Relaxed structures: P21/c MoO2(10-1) on Pmc21 AlGaN2(100) [wurtzite (11-20)]

1 cell of MoO2(10-1) on 1 of AlGaN2(100), with [010] along [001]; the film is strained by +4.6% and −2.4% in the plane and −2.0% along its normal. The learned potential PET-MAD placed the film on the substrate, for up to three pairs of terminations. DFT then relaxed up to 6 Å on each side of the interface, with the rest of the substrate held and the rest of the film rigid, and the same atoms of each slab alone.

The interface (12 Al, 12 Ga, 10 Mo, 24 N and 20 O atoms), relaxed in r2SCAN+rVV10:
78
Lattice="5.0877 0 0 0 5.4351 0 0 0 44.8" pbc="T T F"
N 0.616 0.947 7.228
N 3.158 4.485 7.228
Ga 2.424 0.736 7.408
Ga 4.968 4.695 7.408
Al 0.004 1.836 8.736
Al 2.545 3.597 8.735
N 3.204 1.845 8.761
N 0.656 3.588 8.762
N 0.579 0.953 10.338
N 3.122 4.481 10.337
Ga 2.541 0.906 10.361
Ga 5.083 4.528 10.361
N 3.194 1.85 11.911
Al 5.086 1.818 11.912
N 0.649 3.585 11.911
Al 2.541 3.617 11.912
N 0.58 0.944 13.48
Ga 2.542 0.915 13.48
N 3.124 4.491 13.48
Ga 5.086 4.52 13.48
Al 0 1.816 15.051
N 3.199 1.854 15.051
N 0.655 3.581 15.051
Al 2.544 3.619 15.051
N 0.58 0.944 16.622
Ga 2.542 0.915 16.622
N 3.124 4.491 16.622
Ga 5.086 4.52 16.622
Al 0 1.816 18.192
N 3.199 1.854 18.192
N 0.655 3.581 18.192
Al 2.544 3.619 18.192
N 0.593 0.931 19.735
Ga 2.55 0.916 19.765
Ga 0.002 4.515 19.779
N 3.13 4.493 19.761
Al 0.005 1.806 21.282
N 3.212 1.86 21.31
Al 2.565 3.626 21.342
N 0.663 3.576 21.392
N 0.646 0.906 22.798
N 3.132 4.536 22.891
Ga 2.6 0.96 22.959
Ga 5.073 4.53 22.962
Al 0.012 1.859 24.218
N 3.32 2.003 24.372
Al 2.586 3.646 24.482
N 0.711 3.559 24.826
O 0.611 0.874 25.598
O 3.342 4.734 25.644
Mo 4.929 4.714 26.505
Mo 0.112 2.319 26.831
O 4.169 0.837 27.749
O 1.522 4.924 27.79
O 1.658 2.296 27.908
O 4.131 3.54 27.887
Mo 2.591 0.732 28.918
Mo 2.497 3.769 29.079
O 3.488 2.23 30.038
O 1.057 0.908 30.19
O 3.603 5.008 30.175
O 0.97 3.684 30.328
Mo 5.038 2.161 31.273
Mo 0.019 5.162 31.41
O 4.073 3.636 32.371
O 3.99 0.975 32.49
O 1.419 2.303 32.616
O 1.535 5.067 32.739
Mo 2.576 3.554 33.627
Mo 2.522 1.111 33.726
O 3.561 5.026 34.789
O 3.606 2.363 34.895
O 1.165 3.704 35.114
O 1.085 1.007 35.184
Mo 5.011 5.003 35.964
Mo 5.052 2.436 36.05
O 4.7 0.966 37.236
O 4.957 3.756 37.414

The strained slab of P21/c MoO2(10-1) alone (10 Mo and 20 O atoms), relaxed in r2SCAN+rVV10:
30
Lattice="5.0877 0 0 0 5.4351 0 0 0 25.6" pbc="T T F"
O 0.464 0.8 6.823
O 0.419 3.446 6.805
Mo 0.2 4.832 8.109
Mo 0.246 2.13 8.205
O 4.093 0.753 8.913
O 4.09 3.495 8.954
O 1.63 4.829 9.26
O 1.729 2.138 9.363
Mo 2.734 0.621 10.424
Mo 2.708 3.635 10.496
O 3.753 2.113 11.392
O 3.867 4.869 11.527
O 1.308 0.779 11.682
O 1.206 3.557 11.78
Mo 0.159 2.031 12.727
Mo 0.228 5.032 12.864
O 4.282 3.506 13.825
O 4.199 0.845 13.944
O 1.628 2.173 14.07
O 1.744 4.937 14.193
Mo 2.785 3.424 15.081
Mo 2.731 0.982 15.18
O 3.769 4.896 16.243
O 3.815 2.233 16.349
O 1.294 0.877 16.638
O 1.374 3.574 16.568
Mo 0.132 4.873 17.418
Mo 0.173 2.306 17.504
O 4.909 0.836 18.69
O 0.078 3.626 18.868

The interface (12 Al, 12 Ga, 10 Mo, 24 N and 20 O atoms), relaxed in r2SCAN+rVV10:
78
Lattice="5.0877 0 0 0 5.4351 0 0 0 44.8" pbc="T T F"
N 3.234 1.844 7.145
N 0.689 3.591 7.145
Al 4.994 1.993 7.356
Al 2.449 3.441 7.36
N 0.597 0.937 8.713
Ga 2.554 0.9 8.661
Ga 0.01 4.534 8.662
N 3.14 4.497 8.714
Al 0.003 1.819 10.303
N 3.195 1.841 10.279
N 0.65 3.593 10.279
Al 2.546 3.615 10.304
N 0.588 0.94 11.856
Ga 2.547 0.913 11.853
Ga 0.003 4.521 11.853
N 3.132 4.494 11.857
Al 0 1.816 13.422
N 3.199 1.854 13.422
N 0.655 3.581 13.422
Al 2.544 3.619 13.422
N 0.58 0.944 14.992
Ga 2.542 0.915 14.992
N 3.124 4.491 14.992
Ga 5.086 4.52 14.992
Al 0 1.816 16.563
N 3.199 1.854 16.563
N 0.655 3.581 16.563
Al 2.544 3.619 16.563
N 0.58 0.944 18.134
Ga 2.542 0.915 18.134
N 3.124 4.491 18.134
Ga 5.086 4.52 18.134
Al 5.083 1.819 19.692
N 3.195 1.861 19.689
N 0.651 3.586 19.709
Al 2.543 3.627 19.723
N 0.575 0.931 21.235
Ga 2.526 0.923 21.237
N 3.119 4.499 21.326
Ga 5.085 4.516 21.278
Al 5.082 1.773 22.841
N 3.207 1.878 22.785
N 0.652 3.53 22.846
Al 2.537 3.612 22.919
Ga 2.441 0.866 24.19
N 0.621 0.831 24.273
Ga 5.082 4.517 24.329
N 3.083 4.522 24.548
O 3.53 1.459 25.658
O 5.026 3.734 26.081
Mo 3.459 4.864 26.644
Mo 3.744 2.518 27.096
O 2.534 0.892 27.819
O 2.401 3.702 27.82
O 4.964 5.095 28.155
O 0.074 2.348 28.297
Mo 1.099 0.819 29.175
Mo 0.992 3.874 29.308
O 2.063 2.342 30.21
O 2.175 5.091 30.356
O 4.72 1.008 30.509
O 4.615 3.79 30.62
Mo 3.562 2.262 31.531
Mo 3.631 5.263 31.668
O 2.597 3.737 32.629
O 2.514 1.076 32.748
O 5.031 2.404 32.873
O 0.06 5.168 32.996
Mo 1.1 3.655 33.885
Mo 1.046 1.213 33.984
O 2.085 5.128 35.046
O 2.131 2.465 35.153
O 4.697 1.108 35.441
O 4.777 3.805 35.372
Mo 3.535 5.104 36.222
Mo 3.576 2.537 36.308
O 3.224 1.067 37.494
O 3.481 3.857 37.672
